Relaxed surfaces of BeCdSi2P4 (I-4)

Miller indices refer to the conventional cell with roughly a = 5.4 Å, c = 10.5 Å. A slab's termination, or an adsorbate's site, needn't be the most stable one. Unless it was free, the lattice is the bulk crystal's, which may come from another functional.

A (100) slab (4 Be, 4 Cd, 16 P and 8 Si atoms), relaxed in r2SCAN:
32
Lattice="5.3756 0 0 0 10.4666 0 0 0 24.9513" pbc="T T F"
P 3.408 1.687 7.295
P 1.814 3.338 7.363
Cd 0.657 8.587 8.433
Si 5.351 2.506 8.489
Si 2.428 0.016 8.606
Be 2.462 4.722 8.872
P 4.282 4.104 9.654
P 1.448 6.44 9.776
P 3.967 9.292 9.849
P 1.019 1.167 9.94
Cd 2.698 2.661 11.064
Si 2.747 7.822 11.063
Si 0.053 5.293 11.165
Be 5.279 10.397 11.237
P 1.442 9.243 12.319
P 3.946 6.455 12.379
P 4.118 1.221 12.572
P 1.245 4.009 12.632
Be 2.784 5.163 13.714
Si 2.635 0.06 13.787
Si 5.317 2.589 13.888
Cd 5.366 7.894 13.887
P 1.669 6.4 15.011
P 4.096 4.059 15.102
P 1.24 1.206 15.175
P 3.782 9.337 15.297
Be 0.226 9.955 16.08
Si 0.26 5.249 16.345
Cd 2.031 3.354 16.518
Si 2.713 7.74 16.463
P 0.874 8.571 17.588
P 4.656 6.92 17.656

A (100) slab with CO added as an adsorbate (8 Be, 1 C, 8 Cd, 1 O, 32 P and 16 Si atoms), relaxed in r2SCAN with the first 32 atoms held:
66
Lattice="-10.7512 0 0 -5.3756 -10.4666 0 0 0 24.9513" pbc="T T F"
P -12.719 -8.78 6.045
P -7.344 -8.78 6.045
P -14.313 -7.128 6.113
P -8.937 -7.128 6.113
Si -10.776 -7.96 7.239
Si -5.4 -7.96 7.239
Cd -10.094 -1.88 7.183
Cd -4.719 -1.88 7.183
Si -13.699 -10.451 7.356
Si -8.323 -10.451 7.356
Be -13.665 -5.745 7.622
Be -8.289 -5.745 7.622
P -11.845 -6.363 8.404
P -6.469 -6.363 8.404
P -9.304 -4.027 8.526
P -3.928 -4.027 8.526
P -6.784 -1.174 8.599
P -1.409 -1.174 8.599
P -15.108 -9.3 8.69
P -9.733 -9.3 8.69
Cd -13.429 -7.806 9.814
Cd -8.054 -7.806 9.814
Si -8.004 -2.645 9.813
Si -2.629 -2.645 9.813
Si -10.699 -5.174 9.915
Si -5.323 -5.174 9.915
Be -5.472 -0.07 9.987
Be -0.096 -0.07 9.987
P -12.181 -4.012 11.129
P -6.805 -4.012 11.129
P -9.309 -1.224 11.069
P -3.933 -1.224 11.069
P -12.012 -9.245 11.329
P -6.632 -9.243 11.328
P -9.502 -6.455 11.385
P -4.129 -6.454 11.381
Si -13.501 -10.407 12.54
Si -8.109 -10.418 12.545
Be -13.343 -5.299 12.462
Be -7.966 -5.302 12.472
Si -10.803 -7.879 12.64
Si -5.43 -7.87 12.64
Cd -10.735 -2.586 12.632
Cd -5.393 -2.565 12.638
P -12.022 -6.401 13.848
P -9.077 -4.067 13.78
P -3.713 -4.064 13.758
P -9.504 -9.265 13.93
P -14.879 -9.239 13.924
P -6.658 -6.408 13.862
P -1.56 -1.169 14.015
P -6.979 -1.121 14.054
Be -5.154 -0.509 14.829
Si -10.498 -5.215 15.098
Si -5.121 -5.21 15.1
Be -10.667 -0.288 15.085
Si -8.049 -2.713 15.222
Si -2.669 -2.721 15.205
Cd -14.085 -7.095 15.253
Cd -8.731 -7.108 15.283
C -6.14 -9.8 16.289
P -4.503 -1.889 16.337
P -11.489 -3.558 16.409
P -6.102 -3.538 16.412
P -9.876 -1.927 16.415
O -6.771 -9.276 17.07

A (100) slab with CO added as an adsorbate (8 Be, 1 C, 8 Cd, 1 O, 32 P and 16 Si atoms), relaxed in r2SCAN with the first 32 atoms held:
66
Lattice="-10.7512 0 0 -5.3756 -10.4666 0 0 0 24.9513" pbc="T T F"
P -12.719 -8.78 6.045
P -7.344 -8.78 6.045
P -14.313 -7.128 6.113
P -8.937 -7.128 6.113
Si -10.776 -7.96 7.239
Si -5.4 -7.96 7.239
Cd -10.094 -1.88 7.183
Cd -4.719 -1.88 7.183
Si -13.699 -10.451 7.356
Si -8.323 -10.451 7.356
Be -13.665 -5.745 7.622
Be -8.289 -5.745 7.622
P -11.845 -6.363 8.404
P -6.469 -6.363 8.404
P -9.304 -4.027 8.526
P -3.928 -4.027 8.526
P -6.784 -1.174 8.599
P -1.409 -1.174 8.599
P -15.108 -9.3 8.69
P -9.733 -9.3 8.69
Cd -13.429 -7.806 9.814
Cd -8.054 -7.806 9.814
Si -8.004 -2.645 9.813
Si -2.629 -2.645 9.813
Si -10.699 -5.174 9.915
Si -5.323 -5.174 9.915
Be -5.472 -0.07 9.987
Be -0.096 -0.07 9.987
P -12.181 -4.012 11.129
P -6.805 -4.012 11.129
P -9.309 -1.224 11.069
P -3.933 -1.224 11.069
P -12.008 -9.245 11.32
P -6.635 -9.246 11.323
P -9.506 -6.457 11.38
P -4.132 -6.46 11.384
Si -13.491 -10.406 12.534
Si -8.117 -10.407 12.54
Be -13.34 -5.308 12.463
Be -7.968 -5.304 12.458
Si -10.808 -7.878 12.636
Si -5.443 -7.875 12.641
Cd -10.758 -2.574 12.639
Cd -5.384 -2.573 12.637
P -12.022 -6.411 13.849
P -9.075 -4.068 13.753
P -3.709 -4.075 13.758
P -14.891 -9.263 13.923
P -9.511 -9.251 13.927
P -6.683 -6.414 13.853
P -6.968 -1.125 14.048
P -1.597 -1.132 14.051
Be -10.522 -0.524 14.823
Be -5.143 -0.515 14.822
Si -10.451 -5.256 15.083
Si -5.129 -5.227 15.083
Si -8.035 -2.73 15.206
Si -2.653 -2.745 15.209
Cd -14.092 -7.114 15.255
Cd -8.688 -7.174 15.372
P -9.876 -1.909 16.334
P -4.494 -1.904 16.331
P -11.456 -3.576 16.392
P -6.096 -3.554 16.399
C -7.641 -8.135 17.321
O -7.159 -8.393 18.303

A (100) slab (8 Be, 8 Cd, 32 P and 16 Si atoms), relaxed in r2SCAN with the first 32 atoms held:
64
Lattice="-10.7512 0 0 -5.3756 -10.4666 0 0 0 24.9513" pbc="T T F"
P -12.719 -8.78 6.045
P -7.344 -8.78 6.045
P -14.313 -7.128 6.113
P -8.937 -7.128 6.113
Si -10.776 -7.96 7.239
Si -5.4 -7.96 7.239
Cd -10.094 -1.88 7.183
Cd -4.719 -1.88 7.183
Si -13.699 -10.451 7.356
Si -8.323 -10.451 7.356
Be -13.665 -5.745 7.622
Be -8.289 -5.745 7.622
P -11.845 -6.363 8.404
P -6.469 -6.363 8.404
P -9.304 -4.027 8.526
P -3.928 -4.027 8.526
P -6.784 -1.174 8.599
P -1.409 -1.174 8.599
P -15.108 -9.3 8.69
P -9.733 -9.3 8.69
Cd -13.429 -7.806 9.814
Cd -8.054 -7.806 9.814
Si -8.004 -2.645 9.813
Si -2.629 -2.645 9.813
Si -10.699 -5.174 9.915
Si -5.323 -5.174 9.915
Be -5.472 -0.07 9.987
Be -0.096 -0.07 9.987
P -12.181 -4.012 11.129
P -6.805 -4.012 11.129
P -9.309 -1.224 11.069
P -3.933 -1.224 11.069
P -12.012 -9.244 11.325
P -6.633 -9.244 11.324
P -9.506 -6.457 11.384
P -4.13 -6.458 11.383
Si -13.491 -10.41 12.539
Si -8.114 -10.408 12.538
Be -13.342 -5.304 12.465
Be -7.967 -5.304 12.466
Si -10.81 -7.879 12.639
Si -5.434 -7.879 12.64
Cd -10.757 -2.574 12.638
Cd -5.382 -2.576 12.637
P -9.083 -4.069 13.766
P -3.707 -4.071 13.765
P -14.888 -9.264 13.927
P -9.512 -9.263 13.926
P -12.031 -6.409 13.853
P -6.657 -6.41 13.854
P -6.968 -1.132 14.047
P -1.596 -1.133 14.049
Be -10.535 -0.509 14.838
Be -5.151 -0.516 14.831
Si -10.495 -5.222 15.097
Si -5.118 -5.222 15.098
Si -8.037 -2.73 15.214
Si -2.665 -2.732 15.217
Cd -14.092 -7.115 15.267
Cd -8.722 -7.119 15.269
P -9.877 -1.903 16.34
P -4.503 -1.9 16.342
P -11.476 -3.555 16.411
P -6.098 -3.552 16.41

A (100) slab (8 Be, 8 Cd, 32 P and 16 Si atoms), relaxed in HSE06+D4 with the first 32 atoms held:
64
Lattice="-10.7512 0 0 -5.3756 -10.4666 0 0 0 24.9513" pbc="T T F"
P -12.719 -8.78 6.045
P -7.344 -8.78 6.045
P -14.313 -7.128 6.113
P -8.937 -7.128 6.113
Si -10.776 -7.96 7.239
Si -5.4 -7.96 7.239
Cd -10.094 -1.88 7.183
Cd -4.719 -1.88 7.183
Si -13.699 -10.451 7.356
Si -8.323 -10.451 7.356
Be -13.665 -5.745 7.622
Be -8.289 -5.745 7.622
P -11.845 -6.363 8.404
P -6.469 -6.363 8.404
P -9.304 -4.027 8.526
P -3.928 -4.027 8.526
P -6.784 -1.174 8.599
P -1.409 -1.174 8.599
P -15.108 -9.3 8.69
P -9.733 -9.3 8.69
Cd -13.429 -7.806 9.814
Cd -8.054 -7.806 9.814
Si -8.004 -2.645 9.813
Si -2.629 -2.645 9.813
Si -10.699 -5.174 9.915
Si -5.323 -5.174 9.915
Be -5.472 -0.07 9.987
Be -0.096 -0.07 9.987
P -12.181 -4.012 11.129
P -6.805 -4.012 11.129
P -9.309 -1.224 11.069
P -3.933 -1.224 11.069
P -12.005 -9.249 11.283
P -6.63 -9.249 11.283
P -9.505 -6.46 11.354
P -4.129 -6.46 11.354
Be -13.34 -5.317 12.406
Be -7.964 -5.317 12.406
Si -13.487 -10.4 12.494
Si -8.111 -10.4 12.494
Si -10.812 -7.879 12.584
Si -5.436 -7.879 12.584
Cd -10.77 -2.561 12.611
Cd -5.394 -2.561 12.611
P -9.076 -4.07 13.667
P -3.7 -4.07 13.667
P -12.034 -6.407 13.774
P -6.658 -6.407 13.774
P -14.892 -9.26 13.862
P -9.516 -9.26 13.862
P -6.97 -1.108 14.003
P -1.594 -1.108 14.003
Be -10.509 -0.528 14.74
Be -5.133 -0.528 14.74
Si -10.483 -5.223 14.992
Si -5.108 -5.223 14.992
Si -8.024 -2.744 15.112
Si -2.649 -2.744 15.112
Cd -14.084 -7.119 15.174
Cd -8.709 -7.119 15.174
P -9.864 -1.922 16.225
P -4.488 -1.922 16.225
P -11.462 -3.56 16.287
P -6.086 -3.56 16.287

A (100) slab with CO added as an adsorbate (8 Be, 1 C, 8 Cd, 1 O, 32 P and 16 Si atoms), relaxed in HSE06+D4 with the first 32 atoms held:
66
Lattice="-10.7512 0 0 -5.3756 -10.4666 0 0 0 24.9513" pbc="T T F"
P -12.719 -8.78 6.045
P -7.344 -8.78 6.045
P -14.313 -7.128 6.113
P -8.937 -7.128 6.113
Si -10.776 -7.96 7.239
Si -5.4 -7.96 7.239
Cd -10.094 -1.88 7.183
Cd -4.719 -1.88 7.183
Si -13.699 -10.451 7.356
Si -8.323 -10.451 7.356
Be -13.665 -5.745 7.622
Be -8.289 -5.745 7.622
P -11.845 -6.363 8.404
P -6.469 -6.363 8.404
P -9.304 -4.027 8.526
P -3.928 -4.027 8.526
P -6.784 -1.174 8.599
P -1.409 -1.174 8.599
P -15.108 -9.3 8.69
P -9.733 -9.3 8.69
Cd -13.429 -7.806 9.814
Cd -8.054 -7.806 9.814
Si -8.004 -2.645 9.813
Si -2.629 -2.645 9.813
Si -10.699 -5.174 9.915
Si -5.323 -5.174 9.915
Be -5.472 -0.07 9.987
Be -0.096 -0.07 9.987
P -12.181 -4.012 11.129
P -6.805 -4.012 11.129
P -9.309 -1.224 11.069
P -3.933 -1.224 11.069
P -12.008 -9.248 11.288
P -6.628 -9.246 11.286
P -9.502 -6.458 11.356
P -4.13 -6.457 11.353
Be -13.34 -5.315 12.402
Be -7.961 -5.318 12.411
Si -13.496 -10.398 12.496
Si -8.105 -10.406 12.498
Si -10.805 -7.882 12.584
Si -5.434 -7.872 12.586
Cd -10.74 -2.58 12.603
Cd -5.4 -2.556 12.61
P -9.065 -4.072 13.684
P -3.704 -4.068 13.664
P -12.022 -6.399 13.768
P -6.659 -6.406 13.783
P -9.508 -9.262 13.866
P -14.886 -9.241 13.861
P -1.561 -1.155 13.956
P -6.979 -1.104 14.003
Be -5.14 -0.518 14.74
Si -10.485 -5.22 14.996
Si -5.107 -5.217 14.999
Be -10.648 -0.311 14.998
Si -8.036 -2.73 15.122
Si -2.656 -2.736 15.103
Cd -14.072 -7.103 15.157
Cd -8.721 -7.112 15.182
C -6.115 -9.808 16.201
P -4.491 -1.911 16.223
P -11.479 -3.567 16.285
P -6.091 -3.548 16.289
P -9.865 -1.948 16.292
O -6.745 -9.262 16.955

A (100) slab (4 Be, 4 Cd, 16 P and 8 Si atoms), relaxed in r2SCAN:
32
Lattice="5.3706 0 0 0 10.4547 0 0 0 24.9411" pbc="T T F"
P 3.405 1.685 7.284
P 1.812 3.336 7.352
Cd 0.655 8.576 8.422
Si 5.346 2.504 8.479
Si 2.427 0.015 8.597
Be 2.459 4.717 8.863
P 4.278 4.1 9.647
P 1.445 6.433 9.77
P 3.964 9.282 9.841
P 1.018 1.166 9.931
Cd 2.695 2.658 11.056
Si 2.744 7.813 11.057
Si 0.053 5.286 11.159
Be 5.274 10.385 11.23
P 1.44 9.232 12.314
P 3.942 6.448 12.375
P 4.114 1.22 12.566
P 1.245 4.004 12.627
Be 2.782 5.158 13.711
Si 2.633 0.059 13.782
Si 5.312 2.586 13.885
Cd 5.361 7.885 13.885
P 1.667 6.393 15.01
P 4.092 4.054 15.1
P 1.24 1.205 15.172
P 3.778 9.327 15.294
Be 0.226 9.945 16.078
Si 0.259 5.242 16.345
Cd 2.03 3.348 16.519
Si 2.71 7.731 16.463
P 0.873 8.564 17.589
P 4.651 6.912 17.657

A (110) slab (3 Be, 3 Cd, 12 P and 6 Si atoms), relaxed in r2SCAN with the first 8 atoms held:
24
Lattice="6.4612 0 0 -1.9971 6.1448 0 0 0 24.0624" pbc="T T F"
P 4.331 3.932 10.988
Be 0 0 11.145
Si 2.232 3.072 11.145
P 2.063 0.81 11.303
Si 3.231 0 13.044
P 5.403 0.573 13.014
Cd -0.999 3.072 13.044
P 1.36 3.901 13.075
P 2.038 0.892 6.827
P 4.436 3.836 7.337
Be 2.418 2.82 7.751
Si -1.628 6.047 7.776
Cd 3.09 0.053 9.059
Si 5.446 3.066 9.197
P 5.491 0.812 9.317
P 1.16 3.678 9.254
P 2.086 0.874 14.778
Si -1.997 6.142 14.945
Be 2.195 3.073 14.989
P 4.288 3.878 15.195
Si -0.576 2.923 16.374
Cd 1.416 5.965 16.589
P 5.709 0.795 16.887
P 1.35 3.542 17.013

A (102) slab (6 Be, 6 Cd, 24 P and 12 Si atoms), relaxed in r2SCAN with the first 16 atoms held:
48
Lattice="5.3706 0 0 0 14.9892 0 0 0 24.0639" pbc="T T F"
P 1.21 12.999 10.936
Si 0 3.646 11.08
P 1.476 5.376 11.062
Cd 0 7.393 11.08
P 1.433 9.442 11.069
Be 0 11.141 11.08
Si 0 14.888 11.08
P 1.253 1.756 11.255
P 3.895 3.58 12.809
P 4.118 0.023 12.942
P 4.161 10.946 12.935
Be 2.685 1.722 12.953
Si 2.685 5.469 12.953
Si 2.685 9.216 12.953
Cd 2.685 12.964 12.953
P 3.938 7.327 13.128
P 1.085 1.853 6.868
P 1.722 13.419 7.14
P 1.444 5.528 7.349
P 1.447 9.12 7.295
Cd 0.304 11.419 7.534
Be 0.37 14.978 7.727
Si 0.345 3.638 7.758
Si 0.335 7.348 7.964
Cd 2.551 1.814 9.02
P 3.819 7.393 9.056
Si 2.63 13.082 9.121
P 4.089 3.843 9.24
Be 2.706 5.532 9.218
Si 2.664 9.361 9.171
P 4.122 14.827 9.196
P 3.934 11.198 9.32
P 1.41 1.556 14.739
P 1.217 9.159 14.742
P 1.393 5.577 14.806
Si 0.016 14.748 14.816
Be 5.352 7.343 14.859
Si 5.295 11.04 14.928
Cd 5.276 3.545 14.968
P 1.25 12.891 15.011
Si 2.994 1.611 16.23
Be 3.028 12.922 16.189
Si 3.095 5.4 16.261
Cd 3.079 9.033 16.47
P 4.125 14.778 16.689
P 4.18 11.249 16.805
P 4.446 6.931 16.878
P 3.771 3.457 17.135

A (121) slab (5 Be, 5 Cd, 20 P and 10 Si atoms), relaxed in r2SCAN with the first 15 atoms held:
40
Lattice="6.4612 0 0 0.235 9.9689 0 0 0 25.7456" pbc="T T F"
Be 4.464 8.575 10.701
P 2.401 7.765 10.864
Si 3.231 2.17 11.286
P 1.058 1.651 11.533
Si 2.232 5.734 11.872
P 0.133 4.999 12.345
Cd 1.234 9.298 12.457
P 5.336 8.52 12.745
Be 6.461 2.893 13.042
P 4.398 2.084 13.205
Si 5.463 6.457 13.627
P 3.29 5.939 13.874
Si 4.229 0.053 14.213
P 2.365 9.287 14.686
Cd 3.231 3.617 14.798
Si 4.495 6.307 7.475
P 2.212 6.274 7.568
P 0.907 9.796 7.951
Cd 2.962 0.597 8.104
P 0.19 3.277 8.18
Be 1.84 4.448 8.718
Si 1.201 7.746 8.92
P 5.442 7.373 9.243
Si 0.116 1.481 9.453
Cd 5.622 4.86 9.916
P 4.459 0.743 10.024
P 3.176 4.247 10.443
P 0.888 2.784 14.898
Be 2.265 7.177 15.418
P 0.207 6.385 15.598
Si 1.028 0.862 15.991
P 5.288 0.188 16.249
Si 0.183 4.248 16.39
Cd 5.067 7.745 16.974
Be 3.998 1.653 17.125
P 4.61 3.628 17.069
Si 3.027 4.991 17.631
P 2.775 7.103 17.648
P 2.034 1.504 17.924
P 1.374 3.638 18.267

A (001) slab (6 Be, 6 Cd, 24 P and 12 Si atoms), relaxed in r2SCAN with the first 20 atoms held:
48
Lattice="5.3706 0 0 0 10.7413 0 0 0 30.0621" pbc="T T F"
Cd 2.685 0 12.417
Si 0 2.685 12.417
Cd 2.685 5.371 12.417
Si 0 8.056 12.417
P 4.118 1.476 13.838
P 1.253 3.895 13.838
P 4.118 6.846 13.838
P 1.253 9.265 13.838
Si 0 0 15.031
Be 2.685 2.685 15.031
Si 0 5.371 15.031
Be 2.685 8.056 15.031
P 1.476 1.253 16.224
P 3.895 4.118 16.224
P 1.476 6.623 16.224
P 3.895 9.489 16.224
Si 2.685 0 17.645
Cd 0 2.685 17.645
Si 2.685 5.371 17.645
Cd 0 8.056 17.645
Cd 0.626 2.579 7.527
Si 2.11 0.441 7.834
P 1.297 9.284 8.423
P 3.486 6.098 8.49
P 3.983 1.297 8.648
P 1.8 4.564 8.758
Si 2.646 7.889 9.716
Be 5.296 5.413 9.771
Be 0 10.689 9.76
Si 2.76 2.818 9.903
P 4.11 9.247 10.938
P 1.242 1.469 10.972
P 1.149 6.776 11.01
P 4.246 4.004 11.058
P 3.914 1.204 19.028
P 1.482 4.164 19.061
P 3.985 6.535 19.107
P 1.427 9.52 19.081
Be 5.345 0.089 20.206
Si 2.781 2.73 20.265
Be 0.028 5.237 20.347
Si 2.658 7.978 20.282
P 0.844 1.875 21.291
P 3.939 9.431 21.522
P 4.596 3.469 21.563
P 1.246 6.728 21.554
Si 0.418 8.595 22.287
Cd 1.882 10.699 22.583

A (100) slab (6 Be, 6 Cd, 24 P and 12 Si atoms), relaxed in r2SCAN with the first 20 atoms held:
48
Lattice="5.3706 0 0 0 10.4547 0 0 0 30.3117" pbc="T T F"
P 1.433 9.262 12.337
P 3.895 6.42 12.38
P 4.161 1.193 12.561
P 1.253 4.034 12.604
Si 2.685 0 13.813
Si 0 2.614 13.813
Be 2.685 5.227 13.813
Cd 0 7.841 13.813
P 4.118 4.034 15.023
P 1.21 1.193 15.066
P 1.476 6.42 15.246
P 3.938 9.262 15.289
Be 0 0 16.499
Cd 2.685 2.614 16.499
Si 0 5.227 16.499
Si 2.685 7.841 16.499
P 1.433 9.262 17.708
P 3.895 6.42 17.751
P 4.161 1.193 17.931
P 1.253 4.034 17.974
P 3.404 1.683 7.283
P 1.811 3.336 7.355
Cd 0.65 8.583 8.42
Si 5.344 2.502 8.477
Si 2.426 0.017 8.601
Be 2.438 4.714 8.878
P 4.265 4.091 9.643
P 1.422 6.443 9.774
P 3.958 9.272 9.844
P 1.023 1.175 9.935
Cd 2.714 2.641 11.086
Si 2.719 7.822 11.072
Si 0.023 5.287 11.152
Be 5.281 10.382 11.215
Be 2.775 5.155 19.096
Si 2.662 0.059 19.16
Si 5.337 2.595 19.24
Cd 5.342 7.868 19.226
P 1.662 6.403 20.377
P 1.264 1.216 20.538
P 4.098 4.045 20.467
P 3.791 9.318 20.669
Be 0.247 9.941 21.434
Si 0.259 5.245 21.711
Si 2.712 7.73 21.835
Cd 2.036 3.356 21.892
P 4.652 6.91 23.029
P 0.875 8.564 22.956
